Relaxed surfaces of Ti3O (P-31c)

Miller indices refer to the conventional cell with roughly a = 5.2 Å, c = 9.6 Å. A slab's termination, or an adsorbate's site, needn't be the most stable one. Unless it was free, the lattice is the bulk crystal's, which may come from another functional.

A (11-22) slab with S added as an adsorbate (16 O, 1 S and 48 Ti atoms), relaxed in RPBE with the first 32 atoms held:
65
Lattice="9.0026 0 0 0 10.9047 0 0 0 21.8937" pbc="T T F"
O 4.482 0.862 6.066
O 7.527 0.875 6.08
O 0.019 6.314 6.066
O 5.977 6.328 6.08
Ti 1.494 4.794 6.208
Ti 4.476 4.814 6.212
Ti 7.502 4.887 6.219
Ti 3.008 10.247 6.208
Ti 0.026 10.266 6.212
Ti 6.002 10.339 6.219
Ti 3.087 2.354 6.496
Ti 8.918 2.375 6.503
Ti 1.414 7.806 6.496
Ti 4.586 7.827 6.503
Ti 5.995 2.338 6.57
Ti 7.509 7.79 6.57
Ti 7.523 0.582 8.348
Ti 5.98 6.034 8.348
Ti 1.502 0.617 8.406
Ti 4.475 0.596 8.363
Ti 0.026 6.049 8.363
Ti 3 6.069 8.406
O 0.01 2.12 8.567
O 2.985 2.124 8.57
O 1.516 7.576 8.57
O 4.491 7.573 8.567
Ti 1.503 3.641 8.711
Ti 4.457 3.641 8.734
Ti 7.543 3.644 8.731
Ti 0.044 9.093 8.734
Ti 2.998 9.093 8.711
Ti 5.961 9.097 8.731
Ti 1.46 7.254 10.65
Ti 4.55 7.252 10.649
Ti 3.04 1.805 10.657
Ti 6.005 1.811 10.711
Ti 8.956 1.804 10.667
Ti 7.5 7.264 10.667
O 4.52 3.322 10.817
O 7.488 3.332 10.826
O 6.02 8.777 10.82
O 8.986 8.782 10.825
Ti 6.006 4.831 11.003
Ti 8.975 4.862 11.013
Ti 1.472 10.319 11.039
Ti 4.523 10.301 11.019
Ti 7.496 10.292 11.015
Ti 3.037 4.87 11.052
Ti 1.508 3.101 12.773
Ti 3.002 8.548 12.796
Ti 4.353 3.067 12.869
Ti 7.61 3.109 12.897
Ti 0.096 8.502 12.879
Ti 5.894 8.517 12.884
Ti 2.994 0.573 13.16
Ti 1.497 6.018 13.168
Ti 4.513 6.088 13.186
Ti 7.502 6.1 13.166
Ti 0.041 0.604 13.264
Ti 5.912 0.607 13.257
O 3.007 4.584 13.319
O 8.992 4.597 13.27
O 1.487 10.018 13.292
O 4.492 10.018 13.301
S 7.442 1.567 14.791

A (11-22) slab with S added as an adsorbate (16 O, 1 S and 48 Ti atoms), relaxed in RPBE with the first 32 atoms held:
65
Lattice="9.0026 0 0 0 10.9047 0 0 0 21.8937" pbc="T T F"
O 4.482 0.862 6.066
O 7.527 0.875 6.08
O 0.019 6.314 6.066
O 5.977 6.328 6.08
Ti 1.494 4.794 6.208
Ti 4.476 4.814 6.212
Ti 7.502 4.887 6.219
Ti 3.008 10.247 6.208
Ti 0.026 10.266 6.212
Ti 6.002 10.339 6.219
Ti 3.087 2.354 6.496
Ti 8.918 2.375 6.503
Ti 1.414 7.806 6.496
Ti 4.586 7.827 6.503
Ti 5.995 2.338 6.57
Ti 7.509 7.79 6.57
Ti 7.523 0.582 8.348
Ti 5.98 6.034 8.348
Ti 1.502 0.617 8.406
Ti 4.475 0.596 8.363
Ti 0.026 6.049 8.363
Ti 3 6.069 8.406
O 0.01 2.12 8.567
O 2.985 2.124 8.57
O 1.516 7.576 8.57
O 4.491 7.573 8.567
Ti 1.503 3.641 8.711
Ti 4.457 3.641 8.734
Ti 7.543 3.644 8.731
Ti 0.044 9.093 8.734
Ti 2.998 9.093 8.711
Ti 5.961 9.097 8.731
Ti 3.042 1.82 10.658
Ti 6.007 1.809 10.713
Ti 8.961 1.807 10.667
Ti 1.442 7.259 10.665
Ti 4.562 7.268 10.66
Ti 7.503 7.277 10.7
O 4.514 3.334 10.826
O 7.488 3.32 10.818
O 6.013 8.791 10.84
O 9.001 8.791 10.847
Ti 7.504 10.284 10.938
Ti 6.013 4.832 10.985
Ti 8.982 4.841 11.021
Ti 3.036 4.883 11.048
Ti 1.471 10.337 11.01
Ti 4.543 10.327 11.01
Ti 1.506 3.12 12.822
Ti 3.007 8.558 12.769
Ti 4.43 3.087 12.897
Ti 7.575 3.115 12.897
Ti 0.018 8.583 12.947
Ti 5.983 8.593 12.945
Ti 3.001 0.597 13.155
Ti 8.97 0.604 13.226
Ti 1.497 6.019 13.168
Ti 4.552 6.094 13.177
Ti 7.513 6.105 13.163
O 1.537 10.038 13.217
O 4.463 10.052 13.228
Ti 6.01 0.614 13.257
O 3.037 4.591 13.303
O 8.991 4.589 13.312
S 7.502 9.918 14.494

A (0001) slab (6 O and 18 Ti atoms), relaxed in r2SCAN:
24
Lattice="5.1327 0 0 -2.5664 4.4451 0 0 0 28.9005" pbc="T T F"
O 0 0 7.635
Ti 0.826 1.441 8.609
Ti -1.731 3.009 8.609
Ti 0.906 4.44 8.609
Ti 1.692 0.032 10.823
Ti 4.26 1.449 10.823
Ti 1.748 2.964 10.823
O 0 0 12.081
O 2.566 1.482 12.084
Ti 3.434 0.03 13.338
Ti 0.875 1.456 13.338
Ti 3.39 2.959 13.338
Ti -0.824 1.486 15.562
Ti 1.691 2.989 15.562
Ti -0.868 4.415 15.562
O 0 0 16.819
O 0 2.963 16.816
Ti 0.818 1.481 18.077
Ti -1.693 2.996 18.077
Ti 0.875 4.413 18.077
Ti 1.661 0.005 20.291
Ti 4.298 1.436 20.291
Ti 1.741 3.004 20.291
O 0 0 21.265

A (0001) slab with O2 beyond the crystal's formula (14 O and 36 Ti atoms), relaxed in r2SCAN:
50
Lattice="5.1327 0 0 0 8.8901 0 0 0 28.9005" pbc="T T F"
O 0.061 2.902 7.626
O 2.589 4.439 7.602
O 2.505 7.462 7.633
Ti 3.513 3.037 8.527
Ti 3.344 5.959 8.512
Ti 0.926 4.366 8.551
Ti 3.385 8.834 8.646
Ti 0.808 1.487 8.675
Ti 0.874 7.432 8.655
Ti 4.256 1.457 10.826
Ti 1.739 2.961 10.812
Ti 4.267 4.479 10.797
Ti 1.706 5.908 10.814
Ti 4.294 7.41 10.83
Ti 1.696 0.011 10.852
O 5.13 0.001 12.093
O 2.565 1.485 12.091
O 2.567 4.443 12.069
O 0.002 5.925 12.075
Ti 3.44 0.033 13.345
Ti 0.876 1.455 13.348
Ti 3.389 2.97 13.337
Ti 0.867 4.47 13.333
Ti 3.438 5.898 13.33
Ti 0.824 7.397 13.341
Ti 4.309 1.493 15.559
Ti 1.694 2.992 15.57
Ti 4.266 4.42 15.567
Ti 1.744 5.92 15.563
Ti 4.256 7.436 15.553
Ti 1.693 8.857 15.556
O 0.003 -0.001 16.807
O 5.131 2.965 16.825
O 2.565 4.447 16.831
O 2.568 7.405 16.81
Ti 3.437 8.88 18.048
Ti 0.838 1.48 18.071
Ti 3.427 2.982 18.086
Ti 0.866 4.411 18.104
Ti 3.394 5.929 18.089
Ti 0.877 7.433 18.075
Ti 4.259 1.458 20.246
Ti 4.324 7.404 20.225
Ti 1.748 0.056 20.255
Ti 4.206 4.525 20.35
Ti 1.788 2.931 20.388
Ti 1.62 5.853 20.373
O 2.627 1.428 21.268
O 2.543 4.451 21.298
O 5.072 5.988 21.275

A (0001) slab with O2 beyond the crystal's formula (8 O and 18 Ti atoms), relaxed in r2SCAN:
26
Lattice="5.1327 0 0 -2.5664 4.4451 0 0 0 28.9005" pbc="T T F"
O 0 0 7.628
O 0 2.963 7.621
Ti 0.76 1.483 8.571
Ti -1.663 3.045 8.571
Ti 0.902 4.362 8.571
Ti 1.698 0.021 10.822
Ti 4.266 1.46 10.822
Ti 1.735 2.964 10.822
O 0 0 12.084
O 2.566 1.482 12.084
Ti 3.436 0.03 13.339
Ti 0.875 1.454 13.339
Ti 3.389 2.96 13.339
Ti -0.822 1.485 15.562
Ti 1.692 2.991 15.562
Ti -0.869 4.415 15.562
O 0 0 16.817
O 0 2.963 16.816
Ti 0.831 1.481 18.078
Ti -1.7 2.985 18.078
Ti 0.868 4.424 18.078
Ti 1.664 0.083 20.33
Ti 4.229 1.4 20.33
Ti 1.806 2.962 20.33
O 0 0 21.272
O 2.566 1.482 21.28
